Relaxed surfaces of Mn2SiW (Fm-3m)

Miller indices refer to the conventional cell with roughly a = 5.8 Å. A slab's termination, or an adsorbate's site, needn't be the most stable one. Unless it was free, the lattice is the bulk crystal's, which may come from another functional.

A (110) slab (14 Mn, 7 Si and 7 W atoms), relaxed in r2SCAN:
28
Lattice="4.0653 0 0 0 5.7493 0 0 0 26.936" pbc="T T F"
Si 0 0 7.333
Mn 2.033 1.383 7.426
W 0 2.875 7.395
Mn 2.033 4.366 7.426
W 2.033 0 9.39
Mn 0 1.463 9.386
Si 2.033 2.875 9.381
Mn 0 4.287 9.386
Si 0 0 11.446
Mn 2.033 1.44 11.439
W 0 2.875 11.433
Mn 2.033 4.309 11.439
W 2.033 0 13.468
Mn 0 1.438 13.468
Si 2.033 2.875 13.468
Mn 0 4.311 13.468
Si 0 0 15.49
Mn 2.033 1.44 15.497
W 0 2.875 15.503
Mn 2.033 4.309 15.497
W 2.033 0 17.546
Mn 0 1.463 17.55
Mn 0 4.287 17.55
Si 2.033 2.875 17.555
Mn 2.033 1.383 19.51
W 0 2.875 19.541
Mn 2.033 4.366 19.51
Si 0 0 19.603

A (331) slab (32 Mn, 16 Si and 16 W atoms), relaxed in r2SCAN:
64
Lattice="8.1307 0 0 2.0327 8.8602 0 0 0 25.2918" pbc="T T F"
Si 2.034 8.74 7.567
Mn 3.99 7.389 7.843
Mn 8.206 7.399 7.841
W 2.025 5.958 8.049
W 6.101 5.945 8.147
Mn 8.149 4.549 8.465
Mn 4.042 4.569 8.466
Si 2.033 3.219 8.672
Si 6.097 3.221 8.662
Mn 8.133 1.91 9.028
Mn 4.063 1.941 9.075
W 2.045 0.514 9.226
W 6.087 0.515 9.227
Mn 6.096 7.892 9.557
Mn 2.033 7.865 9.737
Si 4.055 6.533 10.009
Si 8.141 6.53 10.006
Mn 2.03 5.138 10.335
Mn 6.1 5.143 10.33
W 4.062 3.712 10.686
W 8.134 3.703 10.693
Mn 2.029 2.326 11.038
Mn 6.1 2.34 11.026
Si 4.062 0.916 11.285
Si 8.134 0.923 11.308
Mn 4.072 8.417 11.613
Mn 8.123 8.417 11.612
W 2.034 7.007 12.002
W 6.098 7.031 11.965
Mn 4.075 5.617 12.308
Mn 8.121 5.611 12.3
Si 2.034 4.202 12.635
Si 6.097 4.192 12.657
Mn 4.055 2.777 12.984
Mn 8.14 2.783 12.992
W 2.033 1.363 13.327
W 6.097 1.387 13.289
Mn 2.04 8.837 13.68
Mn 6.091 8.837 13.678
Si 4.069 7.478 14.007
Si 8.127 7.471 13.984
Mn 2.03 6.054 14.266
Mn 6.102 6.068 14.253
W 4.069 4.682 14.606
W 8.127 4.691 14.599
Mn 2.03 3.251 14.962
Mn 6.101 3.255 14.957
Si 4.076 1.861 15.282
Si 8.12 1.863 15.286
Mn 6.097 0.528 15.555
Mn 2.035 0.502 15.734
W 2.044 7.879 16.065
W 6.086 7.88 16.066
Mn 4.068 6.453 16.217
Mn 8.129 6.484 16.264
Si 2.034 5.173 16.63
Si 6.098 5.174 16.619
Mn 4.088 3.825 16.826
Mn 8.112 3.845 16.826
W 2.03 2.449 17.145
W 6.105 2.436 17.243
Mn 4.141 1.005 17.449
Mn 8.055 0.995 17.451
Si 8.13 8.514 17.725

A (111) slab (10 Mn, 5 Si and 5 W atoms), relaxed in r2SCAN with the first 8 atoms held:
20
Lattice="4.0653 0 0 -2.0327 3.5207 0 0 0 30.5068" pbc="T T F"
Si 0 2.347 12.349
Mn 2.033 1.174 13.179
W 0 0 14.009
Mn 0 2.347 14.838
Si 2.033 1.174 15.668
Mn 0 0 16.498
W 0 2.347 17.328
Mn 2.033 1.174 18.158
W 0 2.347 7.508
Mn 2.033 1.174 8.252
Si 0 0 8.854
Mn 0 2.347 9.807
W 2.033 1.174 10.699
Mn 0 0 11.496
Si 0 0 19
Mn 0 2.347 19.806
W 2.033 1.174 20.676
Mn 0 0 21.526
Si 0 2.347 22.284
Mn 2.033 1.174 22.963

A (211) slab (18 Mn, 9 Si and 9 W atoms), relaxed in r2SCAN:
36
Lattice="4.0653 0 0 0 9.958 0 0 0 24.1285" pbc="T T F"
Si 0 0.086 7.463
Mn 0 2.493 7.497
W 0 5.121 7.484
Mn 0 7.604 7.517
Si 2.033 6.649 8.427
W 2.033 1.638 8.452
Mn 2.033 4.192 8.483
Mn 2.033 9.094 8.519
Si 0 3.284 9.694
Mn 0 5.788 9.676
W 0 8.326 9.735
Mn 0 0.829 9.777
Mn 2.033 2.48 10.859
W 2.033 4.968 10.871
Mn 2.033 7.446 10.895
Si 2.033 9.952 10.894
Mn 0 4.159 12.033
W 0 1.66 12.064
Si 0 6.639 12.064
Mn 0 9.118 12.096
Si 2.033 3.325 13.235
Mn 2.033 5.831 13.234
Mn 2.033 0.839 13.27
W 2.033 8.309 13.258
Si 0 0.035 14.435
Mn 0 2.491 14.351
W 0 4.952 14.394
Mn 0 7.49 14.452
Mn 2.033 4.183 15.609
Mn 2.033 9.085 15.646
W 2.033 1.681 15.676
Si 2.033 6.628 15.701
Mn 0 0.826 16.631
Mn 0 5.673 16.612
W 0 8.156 16.645
Si 0 3.233 16.666
